Relaxed structures from a DFT study of Co(PF3)3 adsorbed on Co/Si-terminated CoSi(100)

They can include metastable forms and reference structures, such as a clean host or a free molecule. Learned potentials proposed many of the starting structures, and made any amorphous part.

A slab (Co65F9P3Si64), relaxed in rev-vdW-DF2 with the first 64 atoms held:
141
Lattice="12.4992 0 0 0 12.4992 0 0 0 25" pbc="T T F"
Co 0 2.219 6
Co 6.25 2.219 6
Co 3.125 5.344 6
Co 9.374 5.344 6
Co 0 8.469 6
Co 6.25 8.469 6
Co 3.125 11.594 6
Co 9.374 11.594 6
Si 0.983 0 6.055
Si 7.232 0 6.055
Si 4.107 3.125 6.055
Si 10.357 3.125 6.055
Si 0.983 6.25 6.055
Si 7.232 6.25 6.055
Si 4.107 9.374 6.055
Si 10.357 9.374 6.055
Si 4.687 0.58 6.874
Si 10.937 0.58 6.874
Co 2.468 1.562 6.929
Co 8.718 1.562 6.929
Si 1.562 3.704 6.874
Si 7.812 3.704 6.874
Co 5.593 4.687 6.929
Co 11.842 4.687 6.929
Si 4.687 6.829 6.874
Si 10.937 6.829 6.874
Co 2.468 7.812 6.929
Co 8.718 7.812 6.929
Si 1.562 9.954 6.874
Si 7.812 9.954 6.874
Co 5.593 10.937 6.929
Co 11.842 10.937 6.929
Co 4.687 2.468 8.21
Co 10.937 2.468 8.21
Co 1.562 5.593 8.21
Co 7.812 5.593 8.21
Co 4.687 8.718 8.21
Co 10.937 8.718 8.21
Co 1.562 11.842 8.21
Co 7.812 11.842 8.21
Si 0.58 1.562 8.264
Si 6.829 1.562 8.264
Si 3.704 4.687 8.264
Si 9.954 4.687 8.264
Si 0.58 7.812 8.264
Si 6.829 7.812 8.264
Si 3.704 10.937 8.264
Si 9.954 10.937 8.264
Co 5.344 0 9.139
Co 11.594 0 9.139
Si 3.125 0.983 9.084
Si 9.374 0.983 9.084
Co 2.219 3.125 9.139
Co 8.469 3.125 9.139
Si 0 4.107 9.084
Si 6.25 4.107 9.084
Co 5.344 6.25 9.139
Co 11.594 6.25 9.139
Si 3.125 7.232 9.084
Si 9.374 7.232 9.084
Co 2.219 9.374 9.139
Co 8.469 9.374 9.139
Si 0 10.357 9.084
Si 6.25 10.357 9.084
Co 0.014 2.232 10.429
Co 6.26 2.211 10.425
Co 3.144 5.339 10.422
Co 9.392 5.352 10.421
Co 0.008 8.465 10.429
Co 6.263 8.467 10.428
Co 3.138 11.589 10.425
Co 9.394 11.585 10.429
Si 7.236 0 10.481
Si 4.107 3.122 10.493
Si 10.364 3.132 10.5
Si 7.228 6.25 10.478
Si 0.99 6.254 10.486
Si 4.109 9.373 10.492
Si 10.356 9.375 10.502
Si 0.983 12.498 10.492
Si 4.694 0.565 11.304
Si 10.951 0.575 11.3
Co 2.483 1.532 11.31
Co 8.74 1.536 11.305
Si 1.575 3.692 11.303
Si 7.82 3.674 11.295
Co 5.606 4.662 11.311
Si 4.696 6.821 11.304
Si 10.961 6.834 11.297
Co 2.491 7.79 11.305
Co 8.708 7.819 11.335
Si 1.568 9.946 11.301
Si 7.824 9.95 11.317
Co 5.609 10.909 11.311
Co 11.862 10.906 11.315
Co 11.839 4.706 11.366
Co 4.728 2.48 12.61
Co 10.99 2.484 12.625
Co 1.615 5.606 12.586
Co 7.831 5.568 12.573
Co 4.745 8.748 12.618
Co 10.961 8.689 12.644
Co 1.607 11.856 12.609
Co 7.851 11.861 12.584
Si 6.859 1.536 12.84
Si 0.613 7.802 12.838
Si 6.851 7.811 12.841
Si 9.989 10.93 12.814
Si 0.613 1.535 12.851
Si 9.995 4.631 12.856
Si 3.735 4.675 12.85
Si 3.729 10.922 12.851
Co 2.213 3.072 13.407
Co 8.455 3.054 13.418
Co 5.339 6.203 13.411
Si 9.366 7.037 13.352
Co 2.209 9.321 13.405
Co 5.346 12.439 13.416
Co 11.583 12.443 13.409
Si 3.221 0.937 13.471
Si 9.474 0.934 13.463
Si 0.104 4.06 13.49
Si 6.327 4.051 13.464
Si 3.222 7.202 13.463
Si 0.084 10.302 13.48
Si 6.351 10.325 13.47
Co 11.662 6.208 13.594
Co 8.531 9.358 13.576
Co 10.073 7.86 15.121
P 12.209 6.501 15.596
P 8.892 9.864 15.604
F 8.591 11.437 15.798
F 1.256 6.166 15.858
F 9.032 5.122 16.261
F 7.37 6.79 16.287
F 12.321 7.928 16.341
P 8.949 6.701 16.386
F 10.305 10.011 16.393
F 11.705 5.615 16.813
F 7.936 9.454 16.806
F 9.072 6.802 17.957

A slab (Co65F9P3Si64), relaxed in rev-vdW-DF2 with the first 64 atoms held:
141
Lattice="12.4992 0 0 0 12.4992 0 0 0 25" pbc="T T F"
Co 0 2.219 6
Co 6.25 2.219 6
Co 3.125 5.344 6
Co 9.374 5.344 6
Co 0 8.469 6
Co 6.25 8.469 6
Co 3.125 11.594 6
Co 9.374 11.594 6
Si 0.983 0 6.055
Si 7.232 0 6.055
Si 4.107 3.125 6.055
Si 10.357 3.125 6.055
Si 0.983 6.25 6.055
Si 7.232 6.25 6.055
Si 4.107 9.374 6.055
Si 10.357 9.374 6.055
Si 4.687 0.58 6.874
Si 10.937 0.58 6.874
Co 2.468 1.562 6.929
Co 8.718 1.562 6.929
Si 1.562 3.704 6.874
Si 7.812 3.704 6.874
Co 5.593 4.687 6.929
Co 11.842 4.687 6.929
Si 4.687 6.829 6.874
Si 10.937 6.829 6.874
Co 2.468 7.812 6.929
Co 8.718 7.812 6.929
Si 1.562 9.954 6.874
Si 7.812 9.954 6.874
Co 5.593 10.937 6.929
Co 11.842 10.937 6.929
Co 4.687 2.468 8.21
Co 10.937 2.468 8.21
Co 1.562 5.593 8.21
Co 7.812 5.593 8.21
Co 4.687 8.718 8.21
Co 10.937 8.718 8.21
Co 1.562 11.842 8.21
Co 7.812 11.842 8.21
Si 0.58 1.562 8.264
Si 6.829 1.562 8.264
Si 3.704 4.687 8.264
Si 9.954 4.687 8.264
Si 0.58 7.812 8.264
Si 6.829 7.812 8.264
Si 3.704 10.937 8.264
Si 9.954 10.937 8.264
Co 5.344 0 9.139
Co 11.594 0 9.139
Si 3.125 0.983 9.084
Si 9.374 0.983 9.084
Co 2.219 3.125 9.139
Co 8.469 3.125 9.139
Si 0 4.107 9.084
Si 6.25 4.107 9.084
Co 5.344 6.25 9.139
Co 11.594 6.25 9.139
Si 3.125 7.232 9.084
Si 9.374 7.232 9.084
Co 2.219 9.374 9.139
Co 8.469 9.374 9.139
Si 0 10.357 9.084
Si 6.25 10.357 9.084
Co 0.011 2.216 10.423
Co 6.276 2.228 10.421
Co 3.156 5.342 10.419
Co 9.39 5.337 10.425
Co 0.01 8.471 10.422
Co 6.255 8.459 10.428
Co 3.136 11.595 10.426
Co 9.385 11.593 10.426
Si 0.984 0.005 10.499
Si 4.121 3.122 10.48
Si 10.363 3.122 10.504
Si 7.234 6.25 10.491
Si 0.988 6.259 10.459
Si 4.107 9.367 10.498
Si 10.353 9.378 10.488
Si 7.232 12.496 10.493
Si 4.698 0.558 11.301
Si 10.944 0.579 11.304
Co 8.739 1.531 11.31
Co 2.482 1.554 11.331
Si 1.573 3.683 11.292
Si 7.834 3.692 11.304
Co 11.85 4.667 11.324
Si 4.689 6.815 11.339
Si 10.943 6.817 11.305
Co 2.49 7.792 11.313
Co 8.729 7.785 11.305
Si 7.812 9.942 11.299
Si 1.568 9.958 11.295
Co 5.603 10.901 11.316
Co 11.853 10.92 11.307
Co 5.602 4.691 11.358
Co 1.582 5.583 12.516
Co 4.748 2.463 12.581
Co 11.006 2.498 12.635
Co 7.866 5.606 12.604
Co 4.707 8.705 12.625
Co 10.971 8.745 12.599
Co 1.609 11.869 12.62
Co 7.856 11.856 12.612
Si 6.868 1.537 12.846
Si 3.751 4.63 12.781
Si 0.595 7.812 12.754
Si 6.827 7.777 12.831
Si 0.627 1.554 12.863
Si 9.992 4.675 12.865
Si 3.734 10.908 12.867
Si 9.979 10.917 12.856
Co 8.475 3.07 13.41
Co 11.603 6.205 13.428
Co 2.183 9.342 13.401
Co 8.445 9.314 13.396
Co 5.34 12.44 13.407
Co 11.589 12.457 13.403
Si 3.224 0.943 13.474
Si 9.479 0.943 13.468
Co 2.24 3.082 13.462
Si 6.373 4.037 13.475
Si 0.142 4.096 13.489
Si 3.145 7.223 13.548
Si 9.468 7.196 13.456
Si 0.08 10.327 13.461
Si 6.333 10.298 13.467
Co 5.382 6.144 13.614
Co 2.772 5.298 14.778
P 5.801 6.486 15.62
F 0.054 6.68 15.72
F 4.509 2.822 15.965
F 7.178 7.199 15.98
P 3.249 3.772 16.117
P 1.603 6.383 16.091
F 2.18 2.672 16.532
F 4.894 7.428 16.509
F 1.933 7.873 16.526
F 5.973 5.297 16.65
F 1.292 5.83 17.54
F 3.571 4.231 17.6

A slab (Co65F9P3Si64), relaxed in rev-vdW-DF2 with the first 64 atoms held:
141
Lattice="12.4992 0 0 0 12.4992 0 0 0 25" pbc="T T F"
Co 0 2.219 6
Co 6.25 2.219 6
Co 3.125 5.344 6
Co 9.374 5.344 6
Co 0 8.469 6
Co 6.25 8.469 6
Co 3.125 11.594 6
Co 9.374 11.594 6
Si 0.983 0 6.055
Si 7.232 0 6.055
Si 4.107 3.125 6.055
Si 10.357 3.125 6.055
Si 0.983 6.25 6.055
Si 7.232 6.25 6.055
Si 4.107 9.374 6.055
Si 10.357 9.374 6.055
Si 4.687 0.58 6.874
Si 10.937 0.58 6.874
Co 2.468 1.562 6.929
Co 8.718 1.562 6.929
Si 1.562 3.704 6.874
Si 7.812 3.704 6.874
Co 5.593 4.687 6.929
Co 11.842 4.687 6.929
Si 4.687 6.829 6.874
Si 10.937 6.829 6.874
Co 2.468 7.812 6.929
Co 8.718 7.812 6.929
Si 1.562 9.954 6.874
Si 7.812 9.954 6.874
Co 5.593 10.937 6.929
Co 11.842 10.937 6.929
Co 4.687 2.468 8.21
Co 10.937 2.468 8.21
Co 1.562 5.593 8.21
Co 7.812 5.593 8.21
Co 4.687 8.718 8.21
Co 10.937 8.718 8.21
Co 1.562 11.842 8.21
Co 7.812 11.842 8.21
Si 0.58 1.562 8.264
Si 6.829 1.562 8.264
Si 3.704 4.687 8.264
Si 9.954 4.687 8.264
Si 0.58 7.812 8.264
Si 6.829 7.812 8.264
Si 3.704 10.937 8.264
Si 9.954 10.937 8.264
Co 5.344 0 9.139
Co 11.594 0 9.139
Si 3.125 0.983 9.084
Si 9.374 0.983 9.084
Co 2.219 3.125 9.139
Co 8.469 3.125 9.139
Si 0 4.107 9.084
Si 6.25 4.107 9.084
Co 5.344 6.25 9.139
Co 11.594 6.25 9.139
Si 3.125 7.232 9.084
Si 9.374 7.232 9.084
Co 2.219 9.374 9.139
Co 8.469 9.374 9.139
Si 0 10.357 9.084
Si 6.25 10.357 9.084
Co 0.026 2.21 10.416
Co 6.254 2.228 10.427
Co 3.141 5.338 10.422
Co 9.402 5.336 10.424
Co 0.001 8.458 10.428
Co 6.263 8.47 10.425
Co 3.135 11.588 10.427
Co 9.382 11.608 10.428
Si 7.231 0.011 10.499
Si 4.109 3.131 10.503
Si 10.373 3.113 10.469
Si 0.984 6.242 10.486
Si 7.241 6.266 10.487
Si 4.107 9.378 10.487
Si 10.351 9.367 10.49
Si 0.987 12.494 10.494
Si 4.689 0.573 11.305
Si 10.959 0.561 11.293
Co 2.493 1.533 11.314
Si 1.578 3.691 11.301
Si 7.819 3.695 11.283
Co 5.593 4.709 11.349
Co 11.881 4.665 11.305
Si 4.698 6.834 11.299
Si 10.926 6.808 11.347
Co 2.47 7.783 11.297
Co 8.724 7.793 11.331
Si 1.56 9.937 11.302
Si 7.808 9.959 11.297
Co 5.602 10.918 11.31
Co 11.851 10.901 11.305
Co 8.713 1.582 11.362
Co 4.745 2.497 12.634
Co 10.991 2.464 12.581
Co 7.858 5.535 12.587
Co 1.621 5.611 12.616
Co 4.719 8.724 12.598
Co 10.957 8.736 12.614
Co 1.603 11.848 12.612
Co 7.854 11.882 12.621
Si 10.025 4.583 12.712
Si 6.854 1.539 12.845
Si 0.566 7.769 12.82
Si 6.856 7.797 12.849
Si 9.983 10.922 12.849
Si 0.62 1.541 12.857
Si 3.732 4.671 12.87
Si 3.727 10.902 12.861
Co 2.22 3.071 13.404
Si 3.192 7.192 13.431
Co 2.191 9.299 13.414
Co 8.422 9.386 13.411
Co 11.599 12.44 13.398
Co 5.322 12.451 13.412
Si 3.217 0.939 13.472
Si 9.495 0.916 13.454
Si 0.117 4.05 13.475
Si 6.317 4.064 13.456
Co 5.376 6.176 13.547
Co 11.58 6.162 13.491
Si 0.078 10.299 13.466
Si 6.32 10.332 13.465
Co 8.468 3.055 13.613
Si 9.405 7.336 13.574
Co 9.323 5.419 14.624
P 5.518 6.419 15.587
P 8.382 2.765 15.655
F 11.723 6.857 16.124
F 7.508 1.531 16.154
P 10.607 5.713 16.206
F 6.955 6.478 16.261
F 4.948 7.733 16.261
F 9.665 2.436 16.518
F 7.714 3.816 16.648
F 4.858 5.381 16.579
F 11.572 4.572 16.734
F 10.006 6.148 17.605

A slab (Co65F9P3Si64), relaxed in rev-vdW-DF2 with the first 64 atoms held:
141
Lattice="12.4992 0 0 0 12.4992 0 0 0 25" pbc="T T F"
Co 0 2.219 6
Co 6.25 2.219 6
Co 3.125 5.344 6
Co 9.374 5.344 6
Co 0 8.469 6
Co 6.25 8.469 6
Co 3.125 11.594 6
Co 9.374 11.594 6
Si 0.983 0 6.055
Si 7.232 0 6.055
Si 4.107 3.125 6.055
Si 10.357 3.125 6.055
Si 0.983 6.25 6.055
Si 7.232 6.25 6.055
Si 4.107 9.374 6.055
Si 10.357 9.374 6.055
Si 4.687 0.58 6.874
Si 10.937 0.58 6.874
Co 2.468 1.562 6.929
Co 8.718 1.562 6.929
Si 1.562 3.704 6.874
Si 7.812 3.704 6.874
Co 5.593 4.687 6.929
Co 11.842 4.687 6.929
Si 4.687 6.829 6.874
Si 10.937 6.829 6.874
Co 2.468 7.812 6.929
Co 8.718 7.812 6.929
Si 1.562 9.954 6.874
Si 7.812 9.954 6.874
Co 5.593 10.937 6.929
Co 11.842 10.937 6.929
Co 4.687 2.468 8.21
Co 10.937 2.468 8.21
Co 1.562 5.593 8.21
Co 7.812 5.593 8.21
Co 4.687 8.718 8.21
Co 10.937 8.718 8.21
Co 1.562 11.842 8.21
Co 7.812 11.842 8.21
Si 0.58 1.562 8.264
Si 6.829 1.562 8.264
Si 3.704 4.687 8.264
Si 9.954 4.687 8.264
Si 0.58 7.812 8.264
Si 6.829 7.812 8.264
Si 3.704 10.937 8.264
Si 9.954 10.937 8.264
Co 5.344 0 9.139
Co 11.594 0 9.139
Si 3.125 0.983 9.084
Si 9.374 0.983 9.084
Co 2.219 3.125 9.139
Co 8.469 3.125 9.139
Si 0 4.107 9.084
Si 6.25 4.107 9.084
Co 5.344 6.25 9.139
Co 11.594 6.25 9.139
Si 3.125 7.232 9.084
Si 9.374 7.232 9.084
Co 2.219 9.374 9.139
Co 8.469 9.374 9.139
Si 0 10.357 9.084
Si 6.25 10.357 9.084
Co 0.017 2.213 10.424
Co 6.258 2.211 10.424
Co 3.132 5.345 10.422
Co 9.408 5.364 10.403
Co 0.005 8.465 10.43
Co 6.267 8.472 10.421
Co 3.14 11.592 10.431
Co 9.39 11.589 10.427
Si 7.235 0.005 10.486
Si 4.113 3.124 10.503
Si 10.364 3.121 10.48
Si 0.983 6.256 10.493
Si 7.235 6.276 10.463
Si 4.111 9.372 10.492
Si 10.351 9.368 10.508
Si 0.985 12.497 10.496
Si 4.699 0.58 11.309
Si 10.944 0.568 11.302
Co 2.49 1.537 11.313
Co 8.735 1.543 11.311
Si 1.577 3.696 11.3
Si 7.804 3.661 11.298
Co 5.604 4.663 11.329
Co 11.877 4.657 11.295
Si 4.705 6.82 11.306
Si 10.934 6.818 11.318
Co 2.484 7.793 11.31
Si 1.567 9.945 11.304
Si 7.825 9.954 11.313
Co 5.607 10.916 11.306
Co 11.857 10.905 11.312
Co 8.7 7.827 11.393
Co 7.908 5.561 12.478
Co 4.758 2.499 12.637
Co 10.99 2.487 12.599
Co 1.612 5.622 12.612
Co 4.751 8.745 12.61
Co 10.952 8.707 12.627
Co 1.608 11.862 12.616
Co 7.849 11.866 12.591
Si 0.614 1.542 12.849
Si 3.739 4.678 12.821
Si 10.003 4.665 12.762
Si 9.974 10.914 12.831
Si 6.878 1.56 12.879
Si 0.589 7.796 12.859
Si 6.878 7.781 12.948
Si 3.734 10.923 12.851
Co 2.221 3.08 13.405
Co 8.479 3.097 13.437
Co 5.34 6.212 13.444
Co 11.58 6.18 13.408
Si 3.221 7.197 13.45
Co 2.213 9.321 13.411
Co 5.348 12.449 13.416
Co 11.575 12.447 13.406
Si 3.23 0.952 13.469
Si 9.465 0.954 13.477
Si 0.107 4.064 13.459
Si 6.399 4.138 13.546
Si 0.085 10.311 13.467
Si 6.337 10.328 13.451
Si 9.392 7.099 13.609
Co 8.508 9.315 13.58
Co 7.4 6.034 14.795
P 8.819 9.705 15.593
F 10.041 4.546 15.961
P 5.912 6.641 16.108
F 5.237 8.075 16.078
F 8.78 11.208 16.093
P 8.713 5.372 16.253
F 10.197 9.311 16.26
F 4.618 5.768 16.404
F 7.87 9.114 16.708
F 9.356 6.415 17.25
F 8.126 4.374 17.331
F 6.364 6.73 17.633
